Relaxed structures: P63/mmc Ti3AlC2(0001) on Fm-3m Au(111)

12 cells of Ti3AlC2(0001) on 13 of Au(111), with [01-10] along [3-41]; the film is strained by −1.3% and −1.3% in the plane and +0.8% along its normal. The learned potential PET-MAD placed the film on the substrate, for up to three pairs of terminations. DFT then relaxed up to 6 Å on each side of the interface, with the rest of the substrate held and the rest of the film rigid, and the same atoms of each slab alone.

The interface (24 Al, 65 Au, 48 C and 72 Ti atoms), relaxed in r2SCAN+rVV10:
209
Lattice="-2.9074 10.0714 0 -7.2684 -7.5535 0 0 0 43.2" pbc="T T F"
Au -7.267 -5.878 7.423
Au -5.813 -3.36 7.423
Au -7.267 -0.842 7.423
Au -4.359 -0.842 7.423
Au -1.452 -0.842 7.423
Au -8.721 1.676 7.423
Au -5.813 1.676 7.423
Au -2.906 1.676 7.423
Au -7.267 4.194 7.423
Au -4.359 4.194 7.423
Au -1.452 4.194 7.423
Au -5.813 6.711 7.423
Au -2.906 6.711 7.423
Au -5.814 -5.04 9.851
Au -7.268 -2.522 9.851
Au -4.361 -2.522 9.851
Au -8.722 -0.004 9.851
Au -5.814 -0.004 9.851
Au -2.907 -0.004 9.851
Au -7.268 2.514 9.851
Au -4.361 2.514 9.851
Au -1.454 2.514 9.851
Au -5.814 5.032 9.851
Au -2.907 5.032 9.851
Au -4.361 7.549 9.851
Au -2.907 10.067 9.851
Au -7.268 -4.196 12.222
Au -4.361 -4.196 12.222
Au -8.722 -1.679 12.222
Au -5.815 -1.679 12.222
Au -2.907 -1.679 12.222
Au -7.268 0.839 12.222
Au -4.361 0.839 12.222
Au -1.454 0.839 12.222
Au -8.722 3.357 12.222
Au -5.815 3.357 12.222
Au -2.907 3.357 12.222
Au -4.361 5.875 12.222
Au -2.907 8.393 12.222
Au -7.174 -5.925 14.558
Au -5.778 -3.412 14.584
Au -7.293 -0.843 14.591
Au -1.489 -0.833 14.576
Au -5.788 1.637 14.596
Au -2.979 1.616 14.575
Au -8.668 1.704 14.586
Au -4.309 4.233 14.588
Au -1.453 4.288 14.565
Au -5.789 6.711 14.631
Au -2.905 6.797 14.65
Au -4.411 -0.904 14.659
Au -7.175 4.177 14.659
Au -1.434 2.521 16.698
Au -7.058 -3.029 17.104
Au -4.381 -2.614 17.133
Au -6.295 -0.381 17.136
Au -0.662 0.055 17.125
Au -8.871 0.651 17.146
Au -6.675 2.367 17.136
Au -3.973 3.056 17.136
Au -5.78 5.11 17.133
Au -4.5 7.586 17.118
Au -5.724 -5.672 17.157
Au -3.575 0.218 17.173
Au -2.45 5.533 17.172
Ti -5.825 -4.146 19.37
Ti -8.026 -2.047 19.384
Ti -5.095 -1.233 19.401
Ti -2.188 -0.431 19.38
Ti -7.293 0.862 19.41
Ti -4.415 1.681 19.382
Ti -1.481 2.535 19.358
Ti -9.447 2.946 19.382
Ti -6.582 3.81 19.401
Ti -3.695 4.633 19.379
Ti -5.841 6.731 19.403
Ti -2.939 7.554 19.4
C -7.051 -5.432 20.428
C -2.686 1.276 20.428
C -1.966 4.212 20.428
C -6.321 -2.486 20.469
C -3.407 -1.659 20.477
C -8.506 -0.401 20.484
C -5.594 0.437 20.485
C -7.778 2.538 20.484
C -4.883 3.37 20.474
C -7.059 5.483 20.477
C -4.146 6.302 20.478
C -3.404 9.242 20.473
Ti -7.538 -3.757 21.757
Ti -4.631 -2.915 21.774
Ti -6.808 -0.821 21.775
Ti -3.894 0.022 21.771
Ti -0.992 0.859 21.759
Ti -8.991 1.278 21.775
Ti -6.083 2.119 21.776
Ti -3.175 2.953 21.76
Ti -8.271 4.221 21.768
Ti -5.36 5.051 21.775
Ti -2.45 5.886 21.771
Ti -4.624 7.991 21.775
C -5.844 -4.176 23.058
C -8.022 -2.083 23.059
C -5.112 -1.239 23.062
C -2.203 -0.399 23.058
C -7.294 0.858 23.066
C -4.383 1.698 23.059
C -1.48 2.536 23.053
C -9.477 2.959 23.059
C -6.57 3.796 23.063
C -3.66 4.631 23.058
C -5.84 6.733 23.062
C -2.932 7.57 23.062
Ti -7.049 -5.438 24.148
Ti -6.322 -2.5 24.148
Ti -3.415 -1.661 24.148
Ti -8.502 -0.402 24.148
Ti -5.595 0.437 24.148
Ti -2.688 1.277 24.148
Ti -7.776 2.535 24.148
Ti -4.868 3.375 24.148
Ti -1.961 4.214 24.148
Ti -7.049 5.473 24.148
Ti -4.141 6.312 24.148
Ti -3.415 9.25 24.148
Al -7.532 -3.758 26.439
Al -4.625 -2.918 26.439
Al -6.806 -0.82 26.439
Al -3.898 0.019 26.439
Al -0.991 0.858 26.439
Al -8.986 1.278 26.439
Al -6.079 2.117 26.439
Al -3.171 2.956 26.439
Al -8.259 4.215 26.439
Al -5.352 5.055 26.439
Al -2.445 5.894 26.439
Al -4.625 7.992 26.439
Ti -7.049 -5.435 28.73
Ti -6.322 -2.498 28.73
Ti -3.414 -1.659 28.73
Ti -8.502 -0.4 28.73
Ti -5.595 0.439 28.73
Ti -2.687 1.279 28.73
Ti -7.775 2.538 28.73
Ti -4.868 3.377 28.73
Ti -1.961 4.216 28.73
Ti -7.049 5.475 28.73
Ti -4.141 6.314 28.73
Ti -3.414 9.252 28.73
C -5.838 -4.177 29.826
C -8.018 -2.079 29.826
C -5.111 -1.239 29.826
C -2.203 -0.4 29.826
C -7.291 0.859 29.826
C -4.384 1.698 29.826
C -1.476 2.537 29.826
C -9.472 2.957 29.826
C -6.564 3.796 29.826
C -3.657 4.636 29.826
C -5.838 6.734 29.826
C -2.93 7.573 29.826
Ti -7.536 -3.757 31.122
Ti -4.629 -2.917 31.122
Ti -6.809 -0.819 31.122
Ti -3.902 0.02 31.122
Ti -0.995 0.859 31.122
Ti -8.99 1.279 31.122
Ti -6.082 2.118 31.122
Ti -3.175 2.958 31.122
Ti -8.263 4.216 31.122
Ti -5.356 5.056 31.122
Ti -2.448 5.895 31.122
Ti -4.629 7.993 31.122
C -7.051 -5.438 32.41
C -6.324 -2.5 32.41
C -3.417 -1.661 32.41
C -8.505 -0.402 32.41
C -5.597 0.437 32.41
C -2.69 1.277 32.41
C -7.778 2.536 32.41
C -4.87 3.375 32.41
C -1.963 4.214 32.41
C -7.051 5.473 32.41
C -4.144 6.312 32.41
C -3.417 9.25 32.41
Ti -5.84 -4.179 33.514
Ti -8.02 -2.08 33.514
Ti -5.113 -1.241 33.514
Ti -2.206 -0.402 33.514
Ti -7.294 0.857 33.514
Ti -4.386 1.696 33.514
Ti -1.479 2.536 33.514
Ti -9.474 2.955 33.514
Ti -6.567 3.795 33.514
Ti -3.659 4.634 33.514
Ti -5.84 6.732 33.514
Ti -2.933 7.571 33.514
Al -7.53 -3.759 35.765
Al -4.623 -2.92 35.765
Al -6.803 -0.822 35.765
Al -3.896 0.017 35.765
Al -0.989 0.857 35.765
Al -8.984 1.276 35.765
Al -6.077 2.116 35.765
Al -3.169 2.955 35.765
Al -8.257 4.214 35.765
Al -5.35 5.053 35.765
Al -2.442 5.892 35.765
Al -4.623 7.991 35.765

The strained slab of P63/mmc Ti3AlC2(0001) alone (24 Al, 48 C and 72 Ti atoms), relaxed in r2SCAN+rVV10:
144
Lattice="-2.9074 10.0714 0 -7.2684 -7.5535 0 0 0 30.24" pbc="T T F"
Ti -5.849 -4.18 6.954
Ti -8.029 -2.082 6.954
Ti -5.122 -1.243 6.954
Ti -2.215 -0.403 6.954
Ti -7.303 0.856 6.954
Ti -4.395 1.695 6.954
Ti -1.488 2.534 6.954
Ti -9.483 2.954 6.954
Ti -6.576 3.793 6.954
Ti -3.668 4.632 6.954
Ti -5.849 6.731 6.954
Ti -2.942 7.57 6.954
C -7.057 -5.44 8.001
C -6.33 -2.502 8.001
C -3.423 -1.663 8.001
C -8.511 -0.404 8.001
C -5.603 0.435 8.001
C -2.696 1.275 8.001
C -7.784 2.533 8.001
C -4.877 3.373 8.001
C -1.969 4.212 8.001
C -7.057 5.471 8.001
C -4.15 6.31 8.001
C -3.423 9.248 8.001
Ti -7.542 -3.761 9.327
Ti -4.635 -2.922 9.327
Ti -6.815 -0.824 9.327
Ti -3.908 0.016 9.327
Ti -1.001 0.855 9.327
Ti -8.996 1.275 9.327
Ti -6.089 2.114 9.327
Ti -3.181 2.953 9.327
Ti -8.269 4.212 9.327
Ti -5.362 5.052 9.327
Ti -2.455 5.891 9.327
Ti -4.635 7.989 9.327
C -5.847 -4.181 10.613
C -8.028 -2.082 10.613
C -5.12 -1.243 10.613
C -2.213 -0.404 10.613
C -7.301 0.855 10.613
C -4.393 1.694 10.613
C -1.486 2.534 10.613
C -9.481 2.953 10.613
C -6.574 3.793 10.613
C -3.667 4.632 10.613
C -5.847 6.73 10.613
C -2.94 7.569 10.613
Ti -7.055 -5.44 11.7
Ti -6.328 -2.503 11.7
Ti -3.421 -1.664 11.7
Ti -8.509 -0.405 11.7
Ti -5.601 0.435 11.7
Ti -2.694 1.274 11.7
Ti -7.782 2.533 11.7
Ti -4.875 3.372 11.7
Ti -1.967 4.211 11.7
Ti -7.055 5.47 11.7
Ti -4.148 6.31 11.7
Ti -3.421 9.247 11.7
Al -7.539 -3.76 13.991
Al -4.631 -2.921 13.991
Al -6.812 -0.823 13.991
Al -3.905 0.016 13.991
Al -0.997 0.856 13.991
Al -8.992 1.275 13.991
Al -6.085 2.115 13.991
Al -3.178 2.954 13.991
Al -8.266 4.213 13.991
Al -5.358 5.052 13.991
Al -2.451 5.891 13.991
Al -4.631 7.99 13.991
Ti -7.055 -5.438 16.282
Ti -6.328 -2.501 16.282
Ti -3.421 -1.661 16.282
Ti -8.508 -0.402 16.282
Ti -5.601 0.437 16.282
Ti -2.694 1.276 16.282
Ti -7.782 2.535 16.282
Ti -4.874 3.374 16.282
Ti -1.967 4.214 16.282
Ti -7.055 5.473 16.282
Ti -4.147 6.312 16.282
Ti -3.421 9.249 16.282
C -5.844 -4.179 17.378
C -8.024 -2.081 17.378
C -5.117 -1.242 17.378
C -2.21 -0.403 17.378
C -7.298 0.856 17.378
C -4.39 1.696 17.378
C -1.483 2.535 17.378
C -9.478 2.954 17.378
C -6.571 3.794 17.378
C -3.663 4.633 17.378
C -5.844 6.731 17.378
C -2.937 7.571 17.378
Ti -7.542 -3.759 18.674
Ti -4.635 -2.92 18.674
Ti -6.816 -0.822 18.674
Ti -3.908 0.017 18.674
Ti -1.001 0.857 18.674
Ti -8.996 1.276 18.674
Ti -6.089 2.116 18.674
Ti -3.181 2.955 18.674
Ti -8.269 4.214 18.674
Ti -5.362 5.053 18.674
Ti -2.455 5.892 18.674
Ti -4.635 7.991 18.674
C -7.057 -5.44 19.962
C -6.33 -2.503 19.962
C -3.423 -1.663 19.962
C -8.511 -0.405 19.962
C -5.604 0.435 19.962
C -2.696 1.274 19.962
C -7.784 2.533 19.962
C -4.877 3.372 19.962
C -1.969 4.212 19.962
C -7.057 5.47 19.962
C -4.15 6.31 19.962
C -3.423 9.247 19.962
Ti -5.846 -4.181 21.066
Ti -8.027 -2.083 21.066
Ti -5.119 -1.244 21.066
Ti -2.212 -0.404 21.066
Ti -7.3 0.854 21.066
Ti -4.393 1.694 21.066
Ti -1.485 2.533 21.066
Ti -9.48 2.953 21.066
Ti -6.573 3.792 21.066
Ti -3.666 4.631 21.066
Ti -5.846 6.729 21.066
Ti -2.939 7.569 21.066
Al -7.537 -3.762 23.317
Al -4.629 -2.923 23.317
Al -6.81 -0.824 23.317
Al -3.902 0.015 23.317
Al -0.995 0.854 23.317
Al -8.99 1.274 23.317
Al -6.083 2.113 23.317
Al -3.176 2.952 23.317
Al -8.263 4.211 23.317
Al -5.356 5.05 23.317
Al -2.449 5.89 23.317
Al -4.629 7.988 23.317

The interface (24 Al, 65 Au, 48 C and 72 Ti atoms), relaxed in r2SCAN+rVV10:
209
Lattice="-2.9074 10.0714 0 -7.2684 -7.5535 0 0 0 43.2" pbc="T T F"
Au -7.267 -5.878 7.515
Au -5.813 -3.36 7.515
Au -7.267 -0.842 7.515
Au -4.359 -0.842 7.515
Au -1.452 -0.842 7.515
Au -8.721 1.676 7.515
Au -5.813 1.676 7.515
Au -2.906 1.676 7.515
Au -7.267 4.194 7.515
Au -4.359 4.194 7.515
Au -1.452 4.194 7.515
Au -5.813 6.711 7.515
Au -2.906 6.711 7.515
Au -5.814 -5.04 9.943
Au -7.268 -2.522 9.943
Au -4.361 -2.522 9.943
Au -8.722 -0.004 9.943
Au -5.814 -0.004 9.943
Au -2.907 -0.004 9.943
Au -7.268 2.514 9.943
Au -4.361 2.514 9.943
Au -1.454 2.514 9.943
Au -5.814 5.032 9.943
Au -2.907 5.032 9.943
Au -4.361 7.549 9.943
Au -2.907 10.067 9.943
Au -7.268 -4.196 12.314
Au -4.361 -4.196 12.314
Au -8.722 -1.679 12.314
Au -5.815 -1.679 12.314
Au -2.907 -1.679 12.314
Au -7.268 0.839 12.314
Au -4.361 0.839 12.314
Au -1.454 0.839 12.314
Au -8.722 3.357 12.314
Au -5.815 3.357 12.314
Au -2.907 3.357 12.314
Au -4.361 5.875 12.314
Au -2.907 8.393 12.314
Au -7.246 -0.911 14.629
Au -4.403 4.176 14.631
Au -2.902 6.694 14.616
Au -7.229 -5.921 14.746
Au -4.388 -0.896 14.656
Au -1.419 -0.825 14.655
Au -2.859 1.64 14.678
Au -8.668 1.664 14.716
Au -5.805 1.688 14.665
Au -1.477 4.136 14.712
Au -5.835 6.727 14.724
Au -5.85 -3.403 14.756
Au -7.244 4.21 14.764
Au -8.574 -0.411 16.995
Au -5.914 0.171 17.03
Au -4.139 2.482 17.036
Au -3.337 5.086 17.01
Au -4.147 7.795 17.019
Au -3.113 -0.309 17.056
Au -5.881 -5.113 17.2
Au -5.069 -2.39 17.297
Au -1.409 1.785 17.275
Au -9.54 2.207 17.33
Au -6.817 2.851 17.271
Au -5.997 5.678 17.331
Au -7.918 -3.072 17.359
Al -6.851 -1.592 19.175
Al -1.194 -0.206 19.166
Al -5.249 3.991 19.163
Al -7.503 -4.728 19.324
Al -4.699 -3.936 19.325
Al -4.038 -0.935 19.308
Al -9.151 0.347 19.31
Al -6.086 1.224 19.311
Al -3.196 1.891 19.296
Al -8.32 3.314 19.325
Al -2.411 4.98 19.329
Al -4.643 6.899 19.316
Ti -8.051 -3.044 21.545
Ti -5.171 -2.217 21.54
Ti -2.262 -1.381 21.528
Ti -7.349 -0.104 21.53
Ti -4.436 0.727 21.54
Ti -1.519 1.562 21.54
Ti -9.537 2 21.539
Ti -6.616 2.837 21.543
Ti -3.699 3.66 21.53
Ti -5.89 5.742 21.544
Ti -2.98 6.6 21.545
Ti -5.887 -5.146 21.556
C -7.105 -6.408 22.642
C -6.372 -3.467 22.645
C -3.468 -2.638 22.625
C -8.55 -1.368 22.632
C -5.652 -0.532 22.626
C -2.739 0.303 22.626
C -7.833 1.572 22.626
C -4.917 2.407 22.628
C -2.005 3.245 22.627
C -7.098 4.501 22.645
C -4.19 5.336 22.63
C -3.472 8.281 22.627
Ti -7.584 -4.729 23.926
Ti -4.676 -3.889 23.926
Ti -6.857 -1.788 23.924
Ti -3.951 -0.954 23.92
Ti -1.047 -0.115 23.922
Ti -9.039 0.31 23.921
Ti -6.133 1.147 23.92
Ti -3.222 1.984 23.921
Ti -8.313 3.243 23.926
Ti -5.4 4.081 23.924
Ti -2.494 4.922 23.922
Ti -4.678 7.019 23.92
C -5.888 -5.149 25.216
C -8.069 -3.051 25.216
C -5.161 -2.212 25.216
C -2.254 -1.372 25.216
C -7.342 -0.113 25.216
C -4.434 0.726 25.216
C -1.527 1.565 25.216
C -9.522 1.985 25.216
C -6.615 2.824 25.216
C -3.708 3.663 25.216
C -5.888 5.762 25.216
C -2.981 6.601 25.216
Ti -7.099 -6.408 26.312
Ti -6.372 -3.471 26.312
Ti -3.465 -2.631 26.312
Ti -8.553 -1.372 26.312
Ti -5.645 -0.533 26.312
Ti -2.738 0.306 26.312
Ti -7.826 1.565 26.312
Ti -4.918 2.404 26.312
Ti -2.011 3.244 26.312
Ti -7.099 4.502 26.312
Ti -4.192 5.342 26.312
Ti -3.465 8.279 26.312
Al -7.583 -4.732 28.603
Al -4.676 -3.893 28.603
Al -6.856 -1.794 28.603
Al -3.949 -0.955 28.603
Al -1.041 -0.116 28.603
Al -9.037 0.304 28.603
Al -6.129 1.143 28.603
Al -3.222 1.982 28.603
Al -8.31 3.241 28.603
Al -5.402 4.081 28.603
Al -2.495 4.92 28.603
Al -4.676 7.018 28.603
Ti -7.098 -6.409 30.894
Ti -6.371 -3.471 30.894
Ti -3.463 -2.632 30.894
Ti -8.551 -1.373 30.894
Ti -5.644 -0.534 30.894
Ti -2.736 0.305 30.894
Ti -7.824 1.564 30.894
Ti -4.917 2.404 30.894
Ti -2.01 3.243 30.894
Ti -7.098 4.502 30.894
Ti -4.19 5.341 30.894
Ti -3.463 8.278 30.894
C -5.886 -5.151 31.984
C -8.067 -3.053 31.984
C -5.16 -2.213 31.984
C -2.252 -1.374 31.984
C -7.34 -0.115 31.984
C -4.433 0.724 31.984
C -1.525 1.563 31.984
C -9.521 1.983 31.984
C -6.613 2.822 31.984
C -3.706 3.662 31.984
C -5.886 5.76 31.984
C -2.979 6.599 31.984
Ti -7.583 -4.729 33.273
Ti -4.676 -3.89 33.273
Ti -6.856 -1.792 33.273
Ti -3.949 -0.953 33.273
Ti -1.042 -0.113 33.273
Ti -9.037 0.306 33.273
Ti -6.13 1.146 33.273
Ti -3.222 1.985 33.273
Ti -8.31 3.244 33.273
Ti -5.403 4.083 33.273
Ti -2.495 4.922 33.273
Ti -4.676 7.021 33.273
C -7.098 -6.408 34.594
C -6.371 -3.471 34.594
C -3.463 -2.632 34.594
C -8.551 -1.373 34.594
C -5.644 -0.533 34.594
C -2.737 0.306 34.594
C -7.824 1.565 34.594
C -4.917 2.404 34.594
C -2.01 3.243 34.594
C -7.098 4.502 34.594
C -4.19 5.342 34.594
C -3.463 8.279 34.594
Ti -5.887 -5.148 35.669
Ti -8.067 -3.05 35.669
Ti -5.16 -2.21 35.669
Ti -2.253 -1.371 35.669
Ti -7.34 -0.112 35.669
Ti -4.433 0.727 35.669
Ti -1.526 1.566 35.669
Ti -9.521 1.986 35.669
Ti -6.614 2.825 35.669
Ti -3.706 3.665 35.669
Ti -5.887 5.763 35.669
Ti -2.979 6.602 35.669

The strained slab of P63/mmc Ti3AlC2(0001) alone (24 Al, 48 C and 72 Ti atoms), relaxed in r2SCAN+rVV10:
144
Lattice="-2.9074 10.0714 0 -7.2684 -7.5535 0 0 0 30.24" pbc="T T F"
Al -7.584 -4.737 6.93
Al -4.677 -3.898 6.93
Al -6.857 -1.8 6.93
Al -3.95 -0.961 6.93
Al -1.043 -0.122 6.93
Al -9.038 0.298 6.93
Al -6.131 1.138 6.93
Al -3.223 1.977 6.93
Al -8.311 3.236 6.93
Al -5.403 4.075 6.93
Al -2.497 4.914 6.93
Al -4.677 7.013 6.93
Ti -5.893 -5.156 9.183
Ti -8.073 -3.058 9.183
Ti -5.166 -2.218 9.182
Ti -2.259 -1.379 9.183
Ti -7.346 -0.12 9.183
Ti -4.439 0.719 9.183
Ti -1.532 1.558 9.183
Ti -9.527 1.978 9.183
Ti -6.62 2.817 9.183
Ti -3.712 3.657 9.183
Ti -5.893 5.755 9.183
Ti -2.985 6.594 9.183
C -7.101 -6.415 10.281
C -6.374 -3.478 10.281
C -3.467 -2.639 10.281
C -8.555 -1.38 10.281
C -5.647 -0.541 10.282
C -2.74 0.299 10.281
C -7.828 1.558 10.281
C -4.921 2.397 10.281
C -2.013 3.236 10.281
C -7.101 4.495 10.282
C -4.194 5.335 10.282
C -3.467 8.272 10.282
Ti -7.586 -4.737 11.568
Ti -4.679 -3.898 11.568
Ti -6.859 -1.8 11.568
Ti -3.952 -0.96 11.568
Ti -1.044 -0.121 11.568
Ti -9.04 0.299 11.568
Ti -6.132 1.138 11.568
Ti -3.225 1.977 11.568
Ti -8.313 3.236 11.568
Ti -5.405 4.075 11.568
Ti -2.498 4.915 11.568
Ti -4.679 7.013 11.568
C -5.89 -5.156 12.864
C -8.071 -3.058 12.864
C -5.163 -2.219 12.864
C -2.256 -1.38 12.864
C -7.344 -0.121 12.864
C -4.436 0.718 12.864
C -1.529 1.558 12.864
C -9.524 1.977 12.864
C -6.617 2.817 12.864
C -3.71 3.656 12.864
C -5.89 5.754 12.864
C -2.983 6.593 12.864
Ti -7.101 -6.416 13.96
Ti -6.374 -3.478 13.96
Ti -3.467 -2.639 13.96
Ti -8.555 -1.38 13.96
Ti -5.647 -0.541 13.96
Ti -2.74 0.299 13.96
Ti -7.828 1.558 13.96
Ti -4.92 2.397 13.96
Ti -2.013 3.236 13.96
Ti -7.101 4.495 13.96
Ti -4.194 5.334 13.96
Ti -3.467 8.272 13.96
Al -7.585 -4.739 16.251
Al -4.678 -3.9 16.251
Al -6.858 -1.802 16.251
Al -3.951 -0.962 16.251
Al -1.043 -0.123 16.251
Al -9.039 0.296 16.251
Al -6.131 1.136 16.251
Al -3.224 1.975 16.251
Al -8.312 3.234 16.251
Al -5.404 4.073 16.251
Al -2.497 4.912 16.251
Al -4.678 7.011 16.251
Ti -7.1 -6.416 18.542
Ti -6.373 -3.479 18.542
Ti -3.465 -2.639 18.542
Ti -8.553 -1.381 18.542
Ti -5.646 -0.541 18.542
Ti -2.739 0.298 18.542
Ti -7.826 1.557 18.542
Ti -4.919 2.396 18.542
Ti -2.012 3.235 18.542
Ti -7.1 4.494 18.542
Ti -4.192 5.334 18.542
Ti -3.465 8.271 18.542
C -5.888 -5.158 19.631
C -8.069 -3.06 19.631
C -5.162 -2.221 19.631
C -2.254 -1.382 19.631
C -7.342 -0.123 19.631
C -4.435 0.717 19.631
C -1.527 1.556 19.631
C -9.523 1.976 19.631
C -6.615 2.815 19.631
C -3.708 3.654 19.631
C -5.888 5.752 19.631
C -2.981 6.592 19.631
Ti -7.585 -4.737 20.92
Ti -4.678 -3.897 20.92
Ti -6.858 -1.799 20.92
Ti -3.951 -0.96 20.92
Ti -1.044 -0.121 20.92
Ti -9.039 0.299 20.92
Ti -6.132 1.138 20.92
Ti -3.224 1.978 20.92
Ti -8.312 3.236 20.92
Ti -5.405 4.076 20.92
Ti -2.497 4.915 20.92
Ti -4.678 7.013 20.92
C -7.1 -6.416 22.242
C -6.373 -3.478 22.242
C -3.466 -2.639 22.242
C -8.553 -1.38 22.242
C -5.646 -0.541 22.242
C -2.739 0.298 22.242
C -7.827 1.557 22.242
C -4.919 2.397 22.242
C -2.012 3.236 22.242
C -7.1 4.495 22.242
C -4.192 5.334 22.242
C -3.466 8.272 22.242
Ti -5.889 -5.155 23.317
Ti -8.069 -3.057 23.317
Ti -5.162 -2.218 23.317
Ti -2.255 -1.378 23.317
Ti -7.342 -0.119 23.317
Ti -4.435 0.72 23.317
Ti -1.528 1.559 23.317
Ti -9.523 1.979 23.317
Ti -6.616 2.818 23.317
Ti -3.708 3.657 23.317
Ti -5.889 5.755 23.317
Ti -2.982 6.595 23.317
